Relaxed surfaces of TaPd5Te2 (I4/mmm)

Miller indices refer to the conventional cell with roughly a = 4.0 Å, c = 19.8 Å. A slab's termination, or an adsorbate's site, needn't be the most stable one. Unless it was free, the lattice is the bulk crystal's, which may come from another functional.

A (001) slab (5 Pd, 1 Ta and 2 Te atoms), relaxed in RPBE:
8
Lattice="4.0234 0 0 0 4.0234 0 0 0 22.3987" pbc="T T F"
Te 0 0 7.464
Pd 2.012 0 9.285
Pd 0 2.012 9.285
Pd 0 0 11.199
Ta 2.012 2.012 11.199
Pd 2.012 0 13.113
Pd 0 2.012 13.113
Te 0 0 14.935

A (001) slab with H added as an adsorbate (1 H, 10 Pd, 2 Ta and 4 Te atoms), relaxed in RPBE with the first 10 atoms held:
17
Lattice="4.0234 4.0234 0 -4.0234 4.0234 0 0 0 22.3987" pbc="T T F"
Te 0 0 6.214
Te 0 4.023 6.214
Pd 0 2.012 8.035
Pd -2.012 4.023 8.035
Pd 2.012 4.023 8.035
Pd 0 6.035 8.035
Pd 0 0 9.949
Ta -2.012 2.012 9.949
Ta 2.012 2.012 9.949
Pd 0 4.023 9.949
Pd 2 4.023 11.818
Pd -0.021 1.996 11.896
Pd -2.014 4.023 11.863
Pd -0.021 6.051 11.896
H -2.456 4.023 13.747
Te 0.069 4.023 13.698
Te 3.803 4.023 13.897

A (001) slab with H added as an adsorbate (1 H, 10 Pd, 2 Ta and 4 Te atoms), relaxed in RPBE with the first 10 atoms held:
17
Lattice="4.0234 4.0234 0 -4.0234 4.0234 0 0 0 22.3987" pbc="T T F"
Te 0 0 6.214
Te 0 4.023 6.214
Pd 0 2.012 8.035
Pd -2.012 4.023 8.035
Pd 2.012 4.023 8.035
Pd 0 6.035 8.035
Pd 0 0 9.949
Ta -2.012 2.012 9.949
Ta 2.012 2.012 9.949
Pd 0 4.023 9.949
Pd 0.017 2.011 11.912
Pd -2.011 4.041 11.912
Pd 2.012 4.006 11.912
Pd -0.018 6.035 11.912
H -2.011 2.011 11.981
Te -4.023 4.023 13.764
Te 0.001 4.023 13.764
